Relaxed surfaces of FeV3N4 (P-6m2)

Miller indices refer to the conventional cell with roughly a = 2.7 Å, c = 20.8 Å. A slab's termination, or an adsorbate's site, needn't be the most stable one. Unless it was free, the lattice is the bulk crystal's, which may come from another functional.

A (0001) slab (4 Fe, 16 N and 12 V atoms), relaxed in r2SCAN:
32
Lattice="2.74 0 0 0 4.7458 0 0 0 35.3939" pbc="T T F"
N 1.37 0.818 7.571
Fe 0 4.608 8.414
Fe 1.37 2.313 8.584
N 1.37 3.954 9.827
N 0 1.627 9.921
V 0 0.009 11.094
V 1.37 2.388 11.127
N 1.37 3.968 12.438
N 0 1.587 12.458
V 0 0.01 13.744
V 1.37 2.383 13.754
N 0 1.592 15.071
N 1.37 3.966 15.067
V 0 0.011 16.381
V 1.37 2.384 16.382
N 0 1.593 17.698
N 1.37 3.966 17.696
V 0 0.011 19.012
V 1.37 2.384 19.013
N 0 1.594 20.328
N 1.37 3.965 20.324
V 0 0.011 21.641
V 1.37 2.384 21.65
N 1.37 3.961 22.936
N 0 1.596 22.957
V 0 0.017 24.267
V 1.37 2.383 24.301
N 1.37 4.001 25.474
N 0 1.582 25.567
Fe 0 4.688 26.81
Fe 1.37 2.237 26.98
N 0 3.193 27.823

A (0001) slab (2 Fe, 8 N and 6 V atoms, net moment 1.2 μB), relaxed in r2SCAN with the first 8 atoms held:
16
Lattice="2.74 0 0 -1.37 2.3729 0 0 0 34.1453" pbc="T T F"
N 0 1.582 12.451
V 0 0 13.748
N 0 1.582 15.069
V 0 0 16.381
N 0 1.582 17.697
V 0 0 19.013
N 0 1.582 20.325
V 0 0 21.645
N 1.37 0.791 7.588
Fe 0 0 8.468
N 0 1.582 9.907
V 0 0 11.1
N 0 1.582 22.94
V 0 0 24.288
N 0 1.582 25.527
Fe 0 0 26.874
